Relaxed crystal structures

BaLaCuThS5 (Fmmm), relaxed in r2SCAN:
{"group": "Fmmm", "cell": {"a": 11.227, "b": 11.164, "c": 13.464}, "sites": [["Ba", "8f", 0.25, 0.25, 0.25], ["La", "8g", 0.1605, 0, 0], ["Th", "8h", 0, 0.3351, 0], ["Cu", "8i", 0, 0, 0.2474], ["S", "8e", 0.25, 0.25, 0], ["S", "16m", 0, 0.1542, 0.1365], ["S", "16n", 0.3558, 0, 0.1318]]}

Sr4CuAsS3 (P63/mmc), relaxed in r2SCAN:
{"group": "P6_3/mmc", "cell": {"a": 4.261, "c": 29.531}, "sites": [["Sr", "4f", "1/3", "2/3", 0.0592], ["Sr", "4e", 0, 0, 0.1776], ["Cu", "2d", "1/3", "2/3", 0.75], ["As", "2c", "1/3", "2/3", 0.25], ["S", "2a", 0, 0, 0], ["S", "4f", "2/3", "1/3", 0.1184]]}

Ba4CuAsS3 (P63/mmc), relaxed in r2SCAN:
{"group": "P6_3/mmc", "cell": {"a": 4.463, "c": 31.682}, "sites": [["Ba", "4f", "1/3", "2/3", 0.0595], ["Ba", "4e", 0, 0, 0.1783], ["Cu", "2d", "1/3", "2/3", 0.75], ["As", "2c", "1/3", "2/3", 0.25], ["S", "2a", 0, 0, 0], ["S", "4f", "2/3", "1/3", 0.119]]}

Ba2Sr2CuAsS3 (P63/mmc), relaxed in r2SCAN:
{"group": "P6_3/mmc", "cell": {"a": 4.363, "c": 30.654}, "sites": [["Ba", "4f", "1/3", "2/3", 0.0626], ["Sr", "4e", 0, 0, 0.1812], ["Cu", "2d", "1/3", "2/3", 0.75], ["As", "2c", "1/3", "2/3", 0.25], ["S", "2a", 0, 0, 0], ["S", "4f", "2/3", "1/3", 0.1253]]}

Ca4CuAsS3 (P63/mmc), relaxed in r2SCANh:
{"group": "P6_3/mmc", "cell": {"a": 4.085, "c": 27.569}, "sites": [["Ca", "4f", "1/3", "2/3", 0.059], ["Ca", "4e", 0, 0, 0.1772], ["Cu", "2d", "1/3", "2/3", 0.75], ["As", "2c", "1/3", "2/3", 0.25], ["S", "2a", 0, 0, 0], ["S", "4f", "2/3", "1/3", 0.1181]]}

Ra4CuAsS3 (P63/mmc), relaxed in r2SCAN:
{"group": "P6_3/mmc", "cell": {"a": 4.574, "c": 32.798}, "sites": [["Ra", "4f", "1/3", "2/3", 0.0595], ["Ra", "4e", 0, 0, 0.1786], ["Cu", "2d", "1/3", "2/3", 0.75], ["As", "2c", "1/3", "2/3", 0.25], ["S", "2a", 0, 0, 0], ["S", "4f", "2/3", "1/3", 0.1191]]}

Ra2Ba2CuAsS3 (P63/mmc), relaxed in r2SCAN:
{"group": "P6_3/mmc", "cell": {"a": 4.518, "c": 32.256}, "sites": [["Ra", "4f", "1/3", "2/3", 0.0612], ["Ba", "4e", 0, 0, 0.1802], ["Cu", "2d", "1/3", "2/3", 0.75], ["As", "2c", "1/3", "2/3", 0.25], ["S", "2a", 0, 0, 0], ["S", "4f", "2/3", "1/3", 0.1225]]}

Ra4CuAsS3 (P-3m1), relaxed in r2SCAN:
{"group": "P-3m1", "cell": {"a": 4.573, "c": 32.809}, "sites": [["Ra", "1a", 0, 0, 0], ["As", "2d", "1/3", "2/3", 0.0713], ["Cu", "2d", "2/3", "1/3", 0.0712], ["Ra", "2c", 0, 0, 0.1426], ["S", "2d", "2/3", "1/3", 0.2022], ["Ra", "2d", "1/3", "2/3", 0.2618], ["S", "2c", 0, 0, 0.3213], ["Ra", "2d", "2/3", "1/3", 0.3809], ["S", "2d", "1/3", "2/3", 0.4404], ["Ra", "1b", 0, 0, 0.5]]}

Ra4CuAsS3 (P4/nmm), relaxed in r2SCAN:
{"group": "P4/nmm", "origin": 2, "cell": {"a": 4.645, "c": 27.761}, "sites": [["Cu", "2a", 0.75, 0.25, 0], ["As", "2c", 0.25, 0.25, 0.0473], ["Ra", "2c", 0.25, 0.25, 0.917], ["Ra", "2c", 0.25, 0.25, 0.2016], ["S", "2c", 0.25, 0.25, 0.797], ["Ra", "2c", 0.25, 0.25, 0.6786], ["S", "2c", 0.25, 0.25, 0.3195], ["Ra", "2c", 0.25, 0.25, 0.4403], ["S", "2c", 0.25, 0.25, 0.5595]]}
